Relaxed surfaces of RbNi2S2 (I4/mmm)

Miller indices refer to the conventional cell with roughly a = 3.8 Å, c = 13.3 Å. A slab's termination, or an adsorbate's site, needn't be the most stable one. Unless it was free, the lattice is the bulk crystal's, which may come from another functional.

A (001) slab (8 Ni, 4 Rb and 8 S atoms, net moment 11.2 μB), relaxed in r2SCAN:
20
Lattice="5.2921 0 0 0 5.2921 0 0 0 29.5446" pbc="T T F"
Rb 0 0 8.291
S 2.646 0 10.045
S 0 2.646 10.045
Ni 1.333 1.333 11.363
Ni 3.959 1.333 11.363
Ni 1.333 3.959 11.363
Ni 3.959 3.959 11.363
S 0 0 12.65
S 2.646 2.646 12.699
Rb 2.646 0 14.772
Rb 0 2.646 14.772
S 0 0 16.846
S 2.646 2.646 16.895
Ni 1.313 1.313 18.181
Ni 3.979 1.313 18.181
Ni 1.313 3.979 18.181
Ni 3.979 3.979 18.181
S 2.646 0 19.5
S 0 2.646 19.5
Rb 2.646 2.646 21.254

A (103) slab (8 Ni, 4 Rb and 8 S atoms, net moment 10.5 μB), relaxed in r2SCAN:
20
Lattice="3.7421 0 0 -1.871 8.8346 0 0 0 26.014" pbc="T T F"
Ni 1.871 2.725 8.447
S 1.871 0.539 8.596
S 0 3.734 8.625
Rb 1.871 6.605 8.597
Ni 0 1.452 9.456
Ni 1.871 0.26 10.869
S 0 6.897 11.427
Rb 1.871 4.11 11.542
S 0 1.271 11.709
Ni 1.871 7.899 12.296
Ni 0 6.718 13.718
S 0 4.511 14.305
Rb 1.871 1.672 14.472
S 1.871 7.719 14.587
Ni 1.871 5.522 15.145
Ni 0 4.33 16.558
S 0 2.048 17.389
S 1.871 5.243 17.418
Rb 0 8.011 17.417
Ni 1.871 3.057 17.567

A (101) slab (12 Ni, 6 Rb and 12 S atoms, net moment 15.1 μB), relaxed in r2SCAN:
30
Lattice="7.3175 0 0 1.9136 7.2353 0 0 0 26.7264" pbc="T T F"
Rb 1.999 7.22 7.951
S 5.302 2.462 8.998
S 6.253 6.093 8.972
Ni 3.874 0.91 9.247
Ni 4.838 4.527 9.239
S 2.028 1.389 10.312
S 2.994 5.024 10.302
Ni 3.669 2.9 10.695
Ni 4.64 6.514 10.711
Rb 7.381 3.856 11.334
Rb 6.354 0.257 11.581
Ni 2.708 1.218 12.489
Ni 3.669 4.838 12.482
S 4.42 2.702 12.824
S 5.379 6.319 12.838
S 0.984 1.675 13.902
S 1.938 5.293 13.889
Ni 2.696 3.159 14.238
Ni 3.649 6.775 14.245
Rb 6.367 4.12 15.146
Rb 5.34 0.52 15.392
Ni 1.735 1.476 16.031
Ni 2.677 5.098 16.016
S 3.376 2.988 16.415
S 4.323 6.588 16.424
Ni 1.53 3.467 17.48
Ni 2.48 7.085 17.488
S 7.419 1.915 17.728
S 8.382 5.519 17.755
Rb 5.319 4.392 18.776

A (102) slab (28 Ni, 14 Rb and 28 S atoms, net moment 35.8 μB), relaxed in r2SCAN:
70
Lattice="7.4841 0 0 0 15.5624 0 0 0 27.3832" pbc="T T F"
Rb 0 0.072 7.935
Ni 0 11.803 8.412
Ni 3.742 11.817 8.414
S 1.864 12.822 8.423
S 5.62 12.822 8.423
S 0 9.696 8.988
S 3.742 9.706 8.982
Rb 1.873 7.008 9.503
Rb 5.611 7.005 9.515
Ni 1.87 10.771 9.65
Ni 5.614 10.772 9.651
Ni 1.869 3.176 10.048
S 0 4.194 9.983
S 3.742 4.195 10.015
Ni 5.615 3.178 10.05
S 1.862 1.059 10.602
S 5.622 1.06 10.603
Rb 3.743 13.907 11.044
Rb 7.482 13.787 11.221
Ni 0 2.119 11.293
Ni 3.742 2.114 11.275
Ni 0 9.876 11.268
Ni 3.742 9.878 11.264
S 1.872 11.033 11.895
S 5.611 11.033 11.895
S -0.001 7.819 12.221
S 3.742 7.823 12.221
Rb 1.87 5.106 12.844
Ni 1.869 1.2 12.892
Ni 5.615 1.196 12.893
Rb 5.613 5.088 12.876
Ni 1.87 8.972 12.884
Ni 5.614 8.972 12.884
S 3.745 2.349 13.529
S 7.481 2.352 13.543
S 1.874 14.693 13.84
S 5.611 14.696 13.854
Ni 0.002 0.283 14.491
Ni 3.74 0.287 14.49
Ni 0.001 8.073 14.499
Ni 3.741 8.073 14.5
Rb 0.001 11.939 14.539
Rb 3.742 11.957 14.508
S 1.872 9.226 15.162
S 5.613 9.222 15.162
S 3.744 6.012 15.488
S 7.483 6.012 15.489
Ni 1.871 7.169 16.116
Ni 5.613 7.167 16.119
Ni 1.871 14.926 16.091
Ni 5.613 14.931 16.108
Rb 1.873 3.258 16.163
Rb 5.613 3.138 16.34
S 0.009 0.423 16.781
S 3.733 0.423 16.781
Ni 0.002 13.869 17.336
Ni 3.74 13.867 17.333
S 5.613 12.85 17.368
S 1.871 12.851 17.4
Ni 0.001 6.274 17.733
Ni 3.742 6.273 17.732
Rb 3.744 10.04 17.868
Rb 7.482 10.037 17.88
S 1.871 7.349 18.396
S 5.613 7.339 18.401
S 0.007 4.223 18.96
S 3.735 4.223 18.96
Ni 1.871 5.242 18.972
Ni 5.613 5.228 18.97
Rb 1.871 1.411 19.448

A (102) slab (14 Ni, 7 Rb and 14 S atoms, net moment 17.5 μB), relaxed in r2SCAN:
35
Lattice="3.7421 0 0 0 15.5624 0 0 0 27.0067" pbc="T T F"
S 0 8.131 7.997
Rb 1.871 5.278 8.501
Ni 1.871 8.648 8.83
Ni 1.871 1.416 9.046
S 0 2.443 9.054
S 1.871 14.842 9.554
Rb 0 12.07 9.967
Ni 0 0.328 10.243
Ni 0 8.124 10.365
S 1.871 9.265 10.916
S 0 6.067 11.291
Ni 1.871 14.96 11.839
Rb 1.871 3.333 11.858
Ni 1.871 7.204 11.971
S 0 0.543 12.489
S 1.871 12.884 12.763
Ni 0 14.03 13.432
Rb 0 10.164 13.503
Ni 0 6.297 13.574
S 1.871 7.443 14.244
S 0 4.222 14.517
Ni 1.871 13.123 15.035
Rb 1.871 1.431 15.148
Ni 1.871 5.367 15.167
S 0 14.26 15.716
S 1.871 11.062 16.091
Ni 0 12.203 16.642
Ni 0 4.437 16.764
Rb 0 8.257 17.04
S 1.871 5.485 17.453
S 0 2.322 17.953
Ni 1.871 3.348 17.961
Ni 1.871 11.679 18.177
Rb 1.871 15.049 18.505
S 0 12.196 19.01

A (112) slab (10 Ni, 5 Rb and 10 S atoms, net moment 11.6 μB), relaxed in r2SCAN:
25
Lattice="5.2921 0 0 0 7.3175 0 0 0 27.2846" pbc="T T F"
S 0 4.326 7.758
Rb 2.646 6.442 8.015
Ni 1.197 3.053 9.029
Ni 4.095 3.053 9.029
S 0 1.227 9.392
S 2.646 3.495 10.509
Rb 0 5.553 11.069
Ni 1.328 1.693 11.175
Ni 3.964 1.693 11.175
S 2.646 0.03 11.894
S 0 2.454 12.881
Ni 1.35 0.788 13.642
Ni 3.942 0.788 13.642
Rb 2.646 4.447 13.642
S 0 6.44 14.404
S 2.646 1.547 15.39
Ni 1.328 7.201 16.11
Ni 3.964 7.201 16.11
Rb 0 3.341 16.216
S 2.646 5.399 16.776
S 0 0.35 17.893
Ni 1.197 5.841 18.255
Ni 4.095 5.841 18.255
Rb 2.646 2.452 19.27
S 0 4.568 19.527

A (213) slab (28 Ni, 14 Rb and 28 S atoms, net moment 28 μB), relaxed in r2SCAN:
70
Lattice="8.3675 0 0 -1.6735 14.5389 0 0 0 26.8939" pbc="T T F"
Rb -1.186 14.255 7.619
S 1.857 9.806 7.763
S 2.608 2.2 7.914
Ni 0.221 10.846 8.643
Ni 0.985 3.341 8.768
Rb 4.315 7.725 8.822
S 6.548 10.464 9.08
Rb 4.998 0.438 9.288
Ni 2.428 11.049 9.407
S 7.437 2.736 9.453
Ni 3.212 3.619 9.452
S 1.727 5.287 9.472
S 0.907 12.666 9.606
Ni 5.009 11.481 10.159
Ni 5.988 4.035 10.338
Ni -0.948 11.951 10.545
Ni 0.012 4.574 10.722
Rb 0.787 8.248 10.718
S 6.67 6.022 10.97
S 5.813 13.384 10.971
Rb 1.64 1.049 11.145
S 4.212 3.354 11.298
S 3.395 10.634 11.253
Ni 2.527 4.945 11.545
Ni 1.792 12.216 11.616
Ni 5.013 5.254 12.312
Ni 4.202 12.549 12.309
S 3.362 6.769 12.543
Rb 5.923 8.96 12.497
S -0.018 11.299 12.647
S 2.518 14.073 12.611
Rb 6.766 1.704 12.698
S 0.843 4.008 12.784
Ni 6.703 12.803 13.04
Ni 7.51 5.484 13.051
Ni 1.695 5.831 13.843
Ni 0.828 13.05 13.854
S -0.006 7.306 14.11
S 0.855 0.015 14.247
Rb 2.439 9.611 14.196
S 5.013 11.781 14.283
Rb 3.282 2.354 14.396
S 5.842 4.546 14.351
Ni 4.192 6.061 14.582
Ni 3.329 13.305 14.584
Ni 6.677 6.37 15.349
Ni 5.738 13.637 15.278
S 5.81 0.68 15.641
S 4.992 7.961 15.596
Rb -0.803 10.266 15.749
S 2.534 5.293 15.924
S 1.717 12.47 15.923
Rb 0.05 3.066 16.176
Ni 0.825 6.74 16.172
Ni 0.111 13.902 16.349
Ni 3.216 7.279 16.556
Ni 2.522 14.373 16.735
S 6.624 13.188 17.288
S 7.477 6.028 17.422
Ni 5.992 7.696 17.442
S 1.768 8.579 17.441
Ni 6.776 0.265 17.487
Rb 4.206 10.876 17.606
S 2.657 0.85 17.814
Rb 4.889 3.59 18.072
Ni -0.148 7.974 18.126
Ni 0.616 0.469 18.251
S 6.597 9.114 18.98
S 7.347 1.508 19.131
Rb 0.35 11.599 19.275

A (101) slab (6 Ni, 3 Rb and 6 S atoms, net moment 7.1 μB), relaxed in r2SCAN:
15
Lattice="3.7421 0 0 -1.871 7.0742 0 0 0 25.6171" pbc="T T F"
S 1.871 1.777 7.892
Ni 0 2.486 8.574
Rb 1.871 6.152 8.923
Ni 1.871 2.354 10.183
S 0 3.599 10.451
S 1.871 0.545 11.543
Ni 0 1.814 11.925
Rb 1.871 5.095 12.809
Ni 1.871 1.301 13.692
S 0 2.571 14.074
S 0 6.59 15.166
Ni 0 0.761 15.434
Rb 1.871 4.038 16.694
Ni 1.871 0.629 17.043
S 0 1.338 17.725

A (110) slab (16 Ni, 8 Rb and 16 S atoms, net moment 16.7 μB), relaxed in r2SCAN:
40
Lattice="5.2921 0 0 0 13.6446 0 0 0 26.4842" pbc="T T F"
Rb 0 0 7.401
S 2.646 2.292 7.815
S 2.646 11.353 7.815
Ni 1.444 2.994 9.454
Ni 3.848 2.994 9.454
Ni 1.444 10.65 9.454
Ni 3.848 10.65 9.454
Rb 0 6.822 9.797
Rb 2.646 0 10.541
S 2.646 4.561 10.45
S 2.646 9.084 10.45
S 0 2.056 10.696
S 0 11.589 10.696
Ni 1.335 3.472 11.948
Ni 3.957 3.472 11.948
Ni 1.335 10.173 11.948
Ni 3.957 10.173 11.948
Rb 2.646 6.822 13.053
S 0 4.74 13.207
S 0 8.905 13.207
S 2.646 2.082 13.277
S 2.646 11.562 13.277
Rb 0 0 13.431
Ni 1.311 3.351 14.536
Ni 3.981 3.351 14.536
Ni 1.311 10.294 14.536
Ni 3.981 10.294 14.536
S 2.646 4.767 15.788
S 2.646 8.878 15.788
Rb 0 6.822 15.943
S 0 2.261 16.034
S 0 11.383 16.034
Rb 2.646 0 16.687
Ni 1.202 3.828 17.03
Ni 4.09 3.828 17.03
Ni 1.202 9.817 17.03
Ni 4.09 9.817 17.03
S 0 4.53 18.669
S 0 9.114 18.669
Rb 2.646 6.822 19.083

A (105) slab (20 Ni, 10 Rb and 20 S atoms, net moment 26.4 μB), relaxed in r2SCAN:
50
Lattice="7.4841 0 0 -1.871 11.5786 0 0 0 26.9245" pbc="T T F"
Rb 0 0.427 7.973
S 1.882 2.882 8.633
S 5.601 2.883 8.633
Ni 1.874 5.021 9.03
Ni 5.609 5.022 9.031
S 0 5.946 9.447
S 3.741 5.957 9.441
Ni 0 3.544 9.686
Ni 3.742 3.533 9.686
Rb 1.871 8.645 10.177
Rb 5.612 8.565 10.304
Ni 1.872 1.984 10.725
Ni 5.611 1.984 10.725
S -0.01 11.278 10.665
S 3.751 11.278 10.665
Ni 0 0.464 11.777
Ni 3.742 0.457 11.755
S 3.742 2.749 11.8
S -0.001 2.752 11.797
Rb 5.613 5.532 12.386
Rb 1.871 5.561 12.369
Ni -0.002 10.567 12.875
Ni 3.744 10.559 12.872
S 0.005 8.293 12.975
S 3.737 8.286 12.99
S 1.876 11.332 13.934
S 5.608 11.325 13.95
Ni 5.615 9.051 14.05
Ni 1.869 9.059 14.053
Rb 1.871 2.508 14.539
Rb 5.613 2.479 14.555
S 0.001 5.288 15.128
S 3.742 5.291 15.125
Ni 0 7.576 15.147
Ni 3.742 7.583 15.17
Ni 1.873 6.056 16.2
Ni 5.612 6.056 16.2
S 1.862 8.34 16.26
S 5.623 8.34 16.26
Rb 0.001 11.053 16.62
Rb 3.742 10.974 16.747
Ni 0 4.495 17.238
Ni 3.742 4.507 17.239
S 0 2.094 17.477
S 3.743 2.083 17.484
Ni 1.875 3.017 17.894
Ni 5.61 3.018 17.895
S 1.883 5.157 18.292
S 5.602 5.157 18.292
Rb 0 7.612 18.952

A (114) slab (24 Ni, 12 Rb and 24 S atoms, net moment 28.2 μB), relaxed in r2SCAN:
60
Lattice="9.0306 0 0 -3.1013 10.1196 0 0 0 28.4446" pbc="T T F"
Rb 3.531 1.095 6.598
S 4.218 3.917 8.319
S 2.579 9.238 8.301
S 1.067 3.011 9.279
Ni 2.452 4.703 9.323
Ni 1.561 7.599 9.315
S -0.535 8.222 9.273
Rb 5.277 7.151 9.35
Ni 3.18 2.431 9.503
Ni 0.894 9.887 9.496
Rb 6.899 2.113 9.597
S 2.049 6.167 10.807
S 3.574 1.092 11.093
Ni 1.36 1.774 11.131
Ni 0.606 4.343 11.058
Ni -0.165 6.866 11.051
Ni -0.977 9.409 11.125
S -1.503 5.083 11.26
S 5.929 10.11 11.285
Rb 4.492 4.169 12.112
Rb 2.938 9.177 12.122
S 1.218 3.158 12.937
S -0.316 8.189 12.935
Ni -0.144 1.324 13.183
Ni -0.926 3.89 13.161
Ni -1.677 6.381 13.159
Ni -2.468 8.946 13.182
S 6.759 2.075 13.411
S 5.222 7.132 13.407
Rb 2.057 6.161 14.131
Rb 3.599 1.107 14.314
S 0.434 0.137 15.038
S -1.103 5.194 15.033
Ni 7.333 0.887 15.286
Ni 6.582 3.378 15.284
Ni 5.8 5.945 15.261
Ni 5.023 8.442 15.263
S 4.439 4.11 15.507
S 2.871 9.199 15.51
Rb 1.164 3.1 16.333
Rb -0.383 8.211 16.322
S 7.159 2.185 17.184
S 5.656 7.278 17.16
Ni 4.296 5.494 17.313
Ni 3.532 7.979 17.32
Ni 5.822 0.402 17.394
Ni 5.05 2.925 17.387
S 2.082 6.176 17.352
S 3.607 1.102 17.637
Rb -1.243 5.155 18.848
Ni 2.476 4.837 18.941
Ni 1.661 7.501 18.949
Rb 0.38 0.118 19.094
Ni 3.205 2.566 19.122
Ni 0.994 9.789 19.13
S 4.589 4.257 19.165
S 3.09 9.166 19.172
S 1.438 3.351 20.126
S -0.024 8.15 20.144
Rb 2.125 6.173 21.846
